VNb2 (Cmmm)

VNb2 was derived from TaNb2 (Cmmm; itself a constructed crystal) by replacing Ta by V.

How was it computed?
r2SCAN: meta-GGA DFT (our DFT code), gave the structure
HSE06: hybrid DFT (our DFT code), relaxed for itself
PBEsol: plane-wave DFT (our DFT code), relaxed for itself
RPA@r2SCAN: random-phase approximation (VASP), at the r2SCAN geometry

Computing times, on virtual CPUs of a shared AMD EPYC server
Method | k-points | One run
r2SCAN (our DFT code) | 8×8×11 | 58 s on 1 CPU
PBEsol (our DFT code) | 8×8×11 | 34 s on 1 CPU
MS1 (VASP) | 8×8×11 | not given
HSE06 (our DFT code) | 7×7×9 | 46 s on 6 CPUs
RPA@r2SCAN (VASP) | n/a | not given
One run is the wall time to compute the 6-atom cell from scratch, at fixed geometry with those k-points, plus any analysis of its bands, orbitals and charges, which differs between methods. The RPA's time for a cell covers about twenty starts of its program, on the primitive cell and several k-meshes, which count as one run.

The RPA's numerical error is about 5 meV per atom in a crystal with a clear gap and 15 in one without, or at times three times that, so it doesn't resolve smaller differences. HSE06 tends to make a metal's bands too wide and its moments too large, so a GGA is often nearer to measurement. The density of states is a broadened average over interpolated bands, and can be 20% or more from the value at the Fermi level itself.

Where are the atoms?
The crystal is orthorhombic, Cmmm (No. 65), with a = 4.577 Å, b = 13.472 Å, c = 3.214 Å. Its sites are Nb 2a (0, 0, 0), 2c (0, 1/2, 1/2), 4j (0, 0.1719, 1/2); V 4i (0, 0.3287, 0).

What does the calculation predict?
Property | Method and value
Formation energy (eV/atom) | r2SCAN gives 0.053, HSE06 gives 0.060, PBEsol gives 0.051, RPA@r2SCAN gives 0.049
Volume per atom (Å³) | r2SCAN gives 16.52, HSE06 gives 16.32, PBEsol gives 16.07
Bulk modulus (GPa) | PBEsol gives 181
Density of states at E_F (states/eV per atom) | r2SCAN gives 1.60, HSE06 gives 1.21, PBEsol gives 1.63
Highest phonon at Γ (cm⁻¹) | r2SCAN gives 237, HSE06 gives 239, PBEsol gives 240

It has no band gap in r2SCAN, and the states at the Fermi level are mainly Nb d and V d. It has none in HSE06 either.

What is known of its stability?
At 0 K, r2SCAN finds no imaginary vibration at the zone centre. In r2SCAN it is unstable against its elements.